Relaxed crystal structures

Ca4Cu3Si (Pmm2), relaxed in r2SCAN:
{"group": "Pmm2", "cell": {"a": 4.234, "b": 4.41, "c": 10.268}, "sites": [["Ca", "1a", 0, 0, 0], ["Ca", "1b", 0, 0.5, 0.4964], ["Ca", "1c", 0.5, 0, 0.2838], ["Ca", "1d", 0.5, 0.5, 0.786], ["Cu", "1a", 0, 0, 0.6948], ["Cu", "1b", 0, 0.5, 0.1873], ["Cu", "1c", 0.5, 0, 0.5858], ["Si", "1d", 0.5, 0.5, 0.0902]]}

Er4Ni3Ge (Pmm2), relaxed in r2SCAN:
{"group": "Pmm2", "cell": {"a": 3.871, "b": 4.028, "c": 10.228}, "sites": [["Er", "1a", 0, 0, 0], ["Er", "1b", 0, 0.5, 0.2875], ["Er", "1c", 0.5, 0, 0.5008], ["Er", "1d", 0.5, 0.5, 0.7761], ["Ni", "1a", 0, 0, 0.7106], ["Ni", "1b", 0, 0.5, 0.5751], ["Ni", "1c", 0.5, 0, 0.2179], ["Ge", "1d", 0.5, 0.5, 0.0698]]}

Tm4Ga3Si (Pmm2), relaxed in r2SCAN:
{"group": "Pmm2", "cell": {"a": 3.938, "b": 4.241, "c": 10.556}, "sites": [["Tm", "1a", 0, 0, 0], ["Tm", "1b", 0, 0.5, 0.5005], ["Tm", "1c", 0.5, 0, 0.2775], ["Tm", "1d", 0.5, 0.5, 0.7817], ["Ga", "1a", 0, 0, 0.7175], ["Ga", "1b", 0, 0.5, 0.2148], ["Ga", "1c", 0.5, 0, 0.5631], ["Si", "1d", 0.5, 0.5, 0.064]]}

Tm4Ge3Si (Pmm2), relaxed in r2SCAN:
{"group": "Pmm2", "cell": {"a": 3.866, "b": 4.193, "c": 10.483}, "sites": [["Tm", "1a", 0, 0, 0], ["Tm", "1b", 0, 0.5, 0.4993], ["Tm", "1c", 0.5, 0, 0.2751], ["Tm", "1d", 0.5, 0.5, 0.7789], ["Ge", "1a", 0, 0, 0.7243], ["Ge", "1b", 0, 0.5, 0.2203], ["Ge", "1c", 0.5, 0, 0.5509], ["Si", "1d", 0.5, 0.5, 0.0556]]}
